Relaxed crystal structures

PrPO4 (P21/c), relaxed in r2SCAN:
{"group": "P2_1/n", "cell": {"a": 6.812, "b": 7.035, "c": 6.452, "beta": 103.52}, "sites": [["Pr", "4e", 0.2822, 0.1583, 0.0999], ["P", "4e", 0.3035, 0.1626, 0.6125], ["O", "4e", 0.2493, 0.006, 0.4425], ["O", "4e", 0.3809, 0.3313, 0.4983], ["O", "4e", 0.4726, 0.1056, 0.806], ["O", "4e", 0.1265, 0.2131, 0.7109]]}

PrZn3P3 (P63/mmc), relaxed in r2SCAN:
{"group": "P6_3/mmc", "cell": {"a": 4.032, "c": 20.108}, "sites": [["Pr", "2a", 0, 0, 0], ["Zn", "4f", "1/3", "2/3", 0.1308], ["Zn", "2d", "1/3", "2/3", 0.75], ["P", "4f", "1/3", "2/3", 0.5896], ["P", "2c", "1/3", "2/3", 0.25]]}

Pr3ZnPO4 (R-3m), relaxed in r2SCAN:
{"group": "R-3m", "cell": {"a": 3.948, "c": 67.539}, "sites": [["Pr", "6c", 0, 0, 0.0553], ["Pr", "6c", 0, 0, 0.2329], ["Pr", "6c", 0, 0, 0.1443], ["Zn", "6c", 0, 0, 0.3198], ["P", "6c", 0, 0, 0.3573], ["O", "6c", 0, 0, 0.2685], ["O", "6c", 0, 0, 0.0911], ["O", "6c", 0, 0, 0.4557], ["O", "6c", 0, 0, 0.1798]]}

Pr4Zn2P2O5 (P63mc), relaxed in r2SCAN:
{"group": "P6_3mc", "cell": {"a": 3.959, "c": 33.246}, "sites": [["Pr", "2b", "1/3", "2/3", 0.7949], ["Pr", "2a", 0, 0, 0.3864], ["Pr", "2a", 0, 0, 0.2064], ["Pr", "2b", "1/3", "2/3", 0.6148], ["Zn", "2b", "1/3", "2/3", 0.9696], ["Zn", "2a", 0, 0, 0.0333], ["P", "2b", "1/3", "2/3", 0.4493], ["P", "2b", "1/3", "2/3", 0.0482], ["O", "2b", "1/3", "2/3", 0.2485], ["O", "2a", 0, 0, 0.3122], ["O", "2b", "1/3", "2/3", 0.8659], ["O", "2b", "1/3", "2/3", 0.6861], ["O", "2a", 0, 0, 0.1327]]}

Pr3ZnPO4 (P-3m1), relaxed in r2SCAN:
{"group": "P-3m1", "cell": {"a": 3.947, "c": 22.594}, "sites": [["O", "2d", "1/3", "2/3", 0.0393], ["Pr", "2d", "1/3", "2/3", 0.932], ["P", "2c", 0, 0, 0.1636], ["Zn", "2d", "1/3", "2/3", 0.1889], ["O", "2d", "1/3", "2/3", 0.2807], ["Pr", "2d", "1/3", "2/3", 0.6983], ["O", "2c", 0, 0, 0.3682], ["Pr", "2d", "1/3", "2/3", 0.433], ["O", "2d", "1/3", "2/3", 0.5392]]}

Pr3ZnPO4 (R-3m), relaxed in r2SCAN:
{"group": "R-3m", "cell": {"a": 3.913, "c": 70.544}, "sites": [["O", "6c", 0, 0, 0.346], ["Pr", "6c", 0, 0, 0.3113], ["P", "6c", 0, 0, 0.0532], ["Zn", "6c", 0, 0, 0.3927], ["O", "6c", 0, 0, 0.2393], ["Pr", "6c", 0, 0, 0.1025], ["O", "6c", 0, 0, 0.4573], ["Pr", "6c", 0, 0, 0.1883], ["O", "6c", 0, 0, 0.1541]]}

Pr4Zn2P2O5 (Cmce), relaxed in r2SCAN:
{"group": "Cmce", "cell": {"a": 4.015, "b": 6.766, "c": 33.01}, "sites": [["O", "4a", 0, 0, 0], ["Pr", "8f", 0, 0.3256, 0.0446], ["O", "8f", 0, 0.6635, 0.0635], ["O", "8f", 0, 0.3243, 0.1174], ["Pr", "8f", 0, 0.6615, 0.1367], ["P", "8f", 0, 0.9984, 0.2017], ["Zn", "8f", 0, 0.338, 0.2212]]}

Pr4Zn2P2O5 (R-3m), relaxed in r2SCAN:
{"group": "R-3m", "cell": {"a": 3.965, "c": 98.909}, "sites": [["Pr", "6c", 0, 0, 0.0377], ["Pr", "6c", 0, 0, 0.2647], ["Pr", "6c", 0, 0, 0.2117], ["Pr", "6c", 0, 0, 0.1514], ["Zn", "6c", 0, 0, 0.3241], ["Zn", "6c", 0, 0, 0.0962], ["P", "6c", 0, 0, 0.3497], ["P", "6c", 0, 0, 0.4237], ["O", "6c", 0, 0, 0.2892], ["O", "6c", 0, 0, 0.0621], ["O", "6c", 0, 0, 0.117], ["O", "6c", 0, 0, 0.4701], ["O", "6c", 0, 0, 0.1757]]}
